Relaxed structures: AlAs/In0.75Ga0.25As0.4375P0.5625 on In0.4375Ga0.5625As(001)

Each layer is strained to the substrate's lattice, and an alloy is one quasirandom cell.

Bulk In0.75Ga0.25As0.4375P0.5625, strained in its (001) plane (7 As, 4 Ga, 12 In and 9 P atoms), relaxed in r2SCAN+rVV10:
32
Lattice="8.2604 0 0 0 8.2604 0 0 0 11.764" pbc="T T T"
In 4.199 4.174 0.711
In 4.159 8.212 0.668
In 8.196 4.194 0.815
In 8.245 8.201 0.774
As 2.095 4.223 2.272
P 6.165 4.227 2.31
As 2.089 8.166 2.306
As 6.179 8.174 2.341
In 6.204 2.134 3.746
Ga 6.152 6.13 3.707
Ga 2.109 6.173 3.734
In 2.047 2.084 3.794
P 4.142 6.17 5.011
As 8.249 6.09 5.086
P 4.152 2.073 5.203
P 8.228 2.181 5.288
In 4.196 8.198 6.548
Ga 8.237 4.147 6.642
In 4.144 4.177 6.6
In 8.194 8.247 6.601
P 1.976 4.14 7.959
P 6.272 4.231 8.046
As 2.085 0.004 8.051
P 6.174 8.155 8.137
In 2.091 2.141 9.533
In 6.173 2.083 9.484
In 2.092 6.132 9.516
Ga 6.171 6.172 9.456
P 4.251 6.164 10.882
As 8.147 6.181 10.91
P 4.148 2.089 11.025
As 8.246 2.081 11.067

A superlattice of the two layers (24 Al, 35 As, 6 Ga, 18 In and 13 P atoms), relaxed in r2SCAN:
96
Lattice="8.2604 0 0 0 8.2604 0 0 0 34.1131" pbc="T T T"
Al 8.258 0.014 0.684
Al 0.007 4.113 0.691
Al 4.127 4.154 0.678
Al 4.135 8.233 0.667
As 6.193 4.141 2.044
As 2.071 8.245 2.04
As 6.192 8.247 2.045
As 2.07 4.143 2.053
Al 2.074 2.062 3.402
Al 6.188 2.065 3.402
Al 2.063 6.197 3.425
Al 6.198 6.194 3.423
As 0.001 2.064 4.77
As 4.131 2.064 4.784
As 0 6.196 4.793
As 4.132 6.196 4.79
Al 0 4.126 6.15
Al 0 0.004 6.152
Al 4.131 0.001 6.156
Al 4.131 4.13 6.154
As 2.064 0 7.522
As 6.197 0.001 7.524
As 2.064 4.13 7.521
As 6.197 4.13 7.522
Al 2.064 2.066 8.888
Al 6.196 2.066 8.89
Al 2.064 6.195 8.893
Al 6.196 6.196 8.895
As 0.001 2.066 10.257
As 4.129 2.066 10.254
As 0.001 6.196 10.268
As 4.129 6.196 10.267
Al 0.002 0.007 11.632
Al 4.127 0.008 11.631
Al 4.13 4.124 11.63
Al 8.26 4.125 11.633
As 2.064 0.013 13.008
As 6.195 0.012 12.996
As 2.067 4.12 13.001
As 6.193 4.121 13.003
Al 6.189 6.201 14.349
Al 2.062 2.071 14.4
Al 6.196 2.062 14.391
Al 2.069 6.193 14.354
As 4.131 6.203 15.697
As 8.257 6.193 15.675
As 4.133 2.062 15.751
As 8.255 2.072 15.757
In 4.16 4.157 17.319
In 8.227 4.174 17.326
In 0.002 8.222 17.308
In 4.126 8.239 17.341
P 6.19 4.226 18.841
As 2.067 4.202 18.875
As 2.046 8.184 18.928
As 6.212 8.177 18.909
In 6.219 2.144 20.311
Ga 6.168 6.122 20.265
Ga 2.091 6.168 20.321
In 2.029 2.087 20.418
P 4.148 6.167 21.572
As 8.241 6.084 21.677
P 4.166 2.075 21.776
P 8.211 2.183 21.895
In 4.202 8.196 23.124
Ga 8.232 4.149 23.238
In 4.149 4.179 23.177
In 8.189 8.242 23.193
P 1.978 4.141 24.54
As 2.088 0.003 24.636
P 6.27 4.232 24.634
P 6.171 8.153 24.729
Ga 6.173 6.168 26.045
In 2.087 2.145 26.12
In 6.177 2.087 26.074
In 2.089 6.129 26.104
P 4.253 6.15 27.46
As 8.145 6.174 27.507
P 4.149 2.104 27.606
As 8.246 2.087 27.67
In 4.164 8.211 28.976
In 4.209 4.178 29.079
In 8.243 8.197 29.134
In 8.188 4.197 29.197
As 2.103 4.239 30.638
As 2.12 8.147 30.619
P 6.159 4.226 30.712
As 6.152 8.167 30.673
In 2.085 2.06 32.091
In 6.177 2.097 32.114
Ga 2.132 6.195 32.101
Ga 6.132 6.159 32.088
As 0 6.192 33.426
P 4.135 6.188 33.461
P 0.007 2.065 33.573
P 4.125 2.067 33.612
